Relaxed structures: CsNa2AgO2

In CsNa2AgO2, every Cs atom was replaced by Li, K, Rb or Tl. Each began in the structure of CsNa2AgO2, and the atoms and the lattice relaxed within its symmetry.

CsNa2AgO2 (I4/mmm), relaxed in r2SCAN (VASP):
{"group": "I4/mmm", "cell": {"a": 4.725, "c": 10.194}, "sites": [["Ag", "2b", 0, 0, 0.5], ["Cs", "2a", 0, 0, 0], ["Na", "4d", 0, 0.5, 0.25], ["O", "4e", 0, 0, 0.3016]]}

CsNa2AgO2 (I4/mmm), relaxed in MS0 (VASP):
{"group": "I4/mmm", "cell": {"a": 4.763, "c": 10.133}, "sites": [["Ag", "2b", 0, 0, 0.5], ["Cs", "2a", 0, 0, 0], ["Na", "4d", 0, 0.5, 0.25], ["O", "4e", 0, 0, 0.3014]]}

CsNa2AgO2 (I4/mmm), relaxed in r2SCANh (VASP):
{"group": "I4/mmm", "cell": {"a": 4.719, "c": 10.187}, "sites": [["Ag", "2b", 0, 0, 0.5], ["Cs", "2a", 0, 0, 0], ["Na", "4d", 0, 0.5, 0.25], ["O", "4e", 0, 0, 0.3019]]}

CsNa2AgO2 (I4/mmm), relaxed in LDA (SIESTA):
{"group": "I4/mmm", "cell": {"a": 4.641, "c": 9.781}, "sites": [["Ag", "2b", 0, 0, 0.5], ["Cs", "2a", 0, 0, 0], ["Na", "4d", 0, 0.5, 0.25], ["O", "4e", 0, 0, 0.2951]]}

LiNa2AgO2 (I4/mmm), relaxed in r2SCAN (VASP):
{"group": "I4/mmm", "cell": {"a": 4.794, "c": 7.584}, "sites": [["Ag", "2b", 0, 0, 0.5], ["Li", "2a", 0, 0, 0], ["Na", "4d", 0, 0.5, 0.25], ["O", "4e", 0, 0, 0.2335]]}

LiNa2AgO2 (I4/mmm), relaxed in MS0 (VASP):
{"group": "I4/mmm", "cell": {"a": 4.798, "c": 7.507}, "sites": [["Ag", "2b", 0, 0, 0.5], ["Li", "2a", 0, 0, 0], ["Na", "4d", 0, 0.5, 0.25], ["O", "4e", 0, 0, 0.2327]]}

KNa2AgO2 (I4/mmm), relaxed in r2SCAN (VASP):
{"group": "I4/mmm", "cell": {"a": 4.702, "c": 9.376}, "sites": [["Ag", "2b", 0, 0, 0.5], ["K", "2a", 0, 0, 0], ["Na", "4d", 0, 0.5, 0.25], ["O", "4e", 0, 0, 0.2865]]}

KNa2AgO2 (I4/mmm), relaxed in MS0 (VASP):
{"group": "I4/mmm", "cell": {"a": 4.704, "c": 9.448}, "sites": [["Ag", "2b", 0, 0, 0.5], ["K", "2a", 0, 0, 0], ["Na", "4d", 0, 0.5, 0.25], ["O", "4e", 0, 0, 0.2892]]}

RbNa2AgO2 (I4/mmm), relaxed in r2SCAN (VASP):
{"group": "I4/mmm", "cell": {"a": 4.695, "c": 9.817}, "sites": [["Ag", "2b", 0, 0, 0.5], ["Na", "4d", 0, 0.5, 0.25], ["O", "4e", 0, 0, 0.2955], ["Rb", "2a", 0, 0, 0]]}

RbNa2AgO2 (I4/mmm), relaxed in MS0 (VASP):
{"group": "I4/mmm", "cell": {"a": 4.714, "c": 9.837}, "sites": [["Ag", "2b", 0, 0, 0.5], ["Na", "4d", 0, 0.5, 0.25], ["O", "4e", 0, 0, 0.2968], ["Rb", "2a", 0, 0, 0]]}

RbNa2AgO2 (I4/mmm), relaxed in r2SCANh (VASP):
{"group": "I4/mmm", "cell": {"a": 4.685, "c": 9.808}, "sites": [["Ag", "2b", 0, 0, 0.5], ["Na", "4d", 0, 0.5, 0.25], ["O", "4e", 0, 0, 0.2958], ["Rb", "2a", 0, 0, 0]]}

TlNa2AgO2 (I4/mmm), unstable to distortion according to a learned potential, relaxed in r2SCAN (VASP):
{"group": "I4/mmm", "cell": {"a": 4.598, "c": 9.506}, "sites": [["Ag", "2b", 0, 0, 0.5], ["Na", "4d", 0, 0.5, 0.25], ["O", "4e", 0, 0, 0.2882], ["Tl", "2a", 0, 0, 0]]}

TlNa2AgO2 (I4/mmm), unstable to distortion according to a learned potential, relaxed in MS0 (VASP):
{"group": "I4/mmm", "cell": {"a": 4.556, "c": 9.654}, "sites": [["Ag", "2b", 0, 0, 0.5], ["Na", "4d", 0, 0.5, 0.25], ["O", "4e", 0, 0, 0.2927], ["Tl", "2a", 0, 0, 0]]}

TlNa2AgO2 (I4/mmm), unstable to distortion according to a learned potential, relaxed in LDA (SIESTA):
{"group": "I4/mmm", "cell": {"a": 4.518, "c": 9.263}, "sites": [["Ag", "2b", 0, 0, 0.5], ["Na", "4d", 0, 0.5, 0.25], ["O", "4e", 0, 0, 0.2839], ["Tl", "2a", 0, 0, 0]]}

RbNa2AgO2 (I4/mmm), held on the lattice of CsNa2AgO2, relaxed in PBEsol (VASP):
{"group": "I4/mmm", "cell": {"a": 4.748, "c": 10.001}, "sites": [["Ag", "2b", 0, 0, 0.5], ["Na", "4d", 0, 0.5, 0.25], ["O", "4e", 0, 0, 0.3], ["Rb", "2a", 0, 0, 0]]}

RbNa2AgO2 (I4/mmm), held on the lattice of CsNa2AgO2, relaxed in r2SCAN (VASP):
{"group": "I4/mmm", "cell": {"a": 4.725, "c": 10.201}, "sites": [["Ag", "2b", 0, 0, 0.5], ["Na", "4d", 0, 0.5, 0.25], ["O", "4e", 0, 0, 0.3023], ["Rb", "2a", 0, 0, 0]]}

RbNa2AgO2 (I4/mmm), held on the lattice of CsNa2AgO2, relaxed in MS0 (VASP):
{"group": "I4/mmm", "cell": {"a": 4.768, "c": 10.12}, "sites": [["Ag", "2b", 0, 0, 0.5], ["Na", "4d", 0, 0.5, 0.25], ["O", "4e", 0, 0, 0.3017], ["Rb", "2a", 0, 0, 0]]}
